Relaxed point defects in Hf3Si2 (P4/mbm)

Each is one defect in a periodic cell, named by the atoms that it adds and removes. Nearby atoms may have rearranged, and its site needn't be the most stable one. Unless it was free, the lattice is the bulk crystal's, which may come from another functional.

One Hf vacancy (Hf35Si24), relaxed in r2SCAN:
59
Lattice="7.0014 7.0014 0 -7.0014 7.0014 0 0 0 10.9753" pbc="T T T"
Si 0.874 2.668 0
Hf -3.501 3.501 0
Hf 3.501 3.501 0
Si -0.857 4.371 0
Si -4.333 6.127 0
Si 2.631 6.145 0
Hf 0 7.001 0
Si -2.631 7.858 0
Si 4.333 7.876 0
Si 0.857 9.632 0
Si -0.874 11.335 0
Hf -1.198 2.264 1.807
Hf 1.217 4.718 1.824
Hf -2.284 5.785 1.824
Hf 4.738 5.804 1.807
Hf -4.738 8.199 1.807
Hf 2.284 8.218 1.824
Hf -1.217 9.285 1.824
Hf 1.198 11.739 1.807
Hf -3.501 3.501 3.626
Hf 3.501 3.501 3.626
Si -0.864 4.359 3.646
Si 2.643 6.138 3.646
Si -2.643 7.865 3.646
Si 0.864 9.644 3.646
Si 0.866 2.623 3.654
Si -4.378 6.135 3.654
Hf 0 7.001 3.665
Si 4.378 7.868 3.654
Si -0.866 11.38 3.654
Hf 0 0 3.803
Hf -1.225 2.308 5.488
Hf 1.217 4.716 5.488
Hf -2.285 5.784 5.488
Hf 4.693 5.777 5.488
Hf -4.693 8.226 5.488
Hf 2.285 8.219 5.488
Hf -1.217 9.286 5.488
Hf 1.225 11.695 5.488
Hf 0 0 7.173
Si 0.866 2.623 7.322
Hf -3.501 3.501 7.349
Hf 3.501 3.501 7.349
Si -0.864 4.359 7.329
Si -4.378 6.135 7.322
Si 2.643 6.138 7.329
Hf 0 7.001 7.31
Si -2.643 7.865 7.329
Si 4.378 7.868 7.322
Si 0.864 9.644 7.329
Si -0.866 11.38 7.322
Hf -1.198 2.264 9.168
Hf 1.217 4.718 9.151
Hf -2.284 5.785 9.151
Hf 4.738 5.804 9.168
Hf -4.738 8.199 9.168
Hf 2.284 8.218 9.151
Hf -1.217 9.285 9.151
Hf 1.198 11.739 9.168

One Si vacancy (Hf36Si23), relaxed in r2SCAN:
59
Lattice="7.0014 7.0014 0 -7.0014 7.0014 0 0 0 10.9753" pbc="T T T"
Si 0.865 2.649 0
Hf -3.504 3.511 0
Hf 3.48 3.492 0
Si -0.852 4.366 0
Si -4.366 6.136 0
Hf -6.991 6.998 0
Hf -0.009 6.981 0
Si 4.349 7.85 0
Si -2.629 7.873 0
Si 0.862 9.61 0
Si -0.892 11.364 0
Hf -1.208 2.293 1.82
Hf 1.198 4.699 1.844
Hf -2.288 5.788 1.823
Hf 4.718 5.801 1.821
Hf -4.714 8.214 1.823
Hf 2.3 8.219 1.821
Hf -1.214 9.288 1.825
Hf 1.208 11.71 1.817
Hf 3.496 3.503 3.639
Si 2.638 6.138 3.63
Hf 0.003 6.996 3.639
Hf 7 7 3.644
Hf 3.5 10.501 3.644
Si 0.868 2.635 3.659
Si -0.866 4.369 3.659
Si -4.368 6.134 3.658
Si -2.632 7.87 3.655
Si 4.373 7.874 3.653
Si 0.869 9.632 3.651
Si -0.87 11.371 3.651
Hf -1.212 2.289 5.488
Hf 1.22 4.721 5.488
Hf -2.289 5.794 5.488
Hf 4.716 5.791 5.488
Hf -4.708 8.214 5.488
Hf 2.29 8.217 5.488
Hf -1.213 9.289 5.488
Hf 1.21 11.712 5.488
Si 0.868 2.635 7.316
Hf 3.496 3.503 7.337
Si -0.866 4.369 7.316
Si -4.368 6.134 7.318
Si 2.638 6.138 7.345
Hf 0.003 6.996 7.337
Hf 7 7 7.331
Si -2.632 7.87 7.32
Si 4.373 7.874 7.322
Si 0.869 9.632 7.324
Hf 3.5 10.501 7.331
Si -0.87 11.371 7.324
Hf 1.198 4.699 9.131
Hf -1.208 2.293 9.156
Hf -2.288 5.788 9.153
Hf 4.718 5.801 9.154
Hf -4.714 8.214 9.153
Hf 2.3 8.219 9.154
Hf -1.214 9.288 9.15
Hf 1.208 11.71 9.158
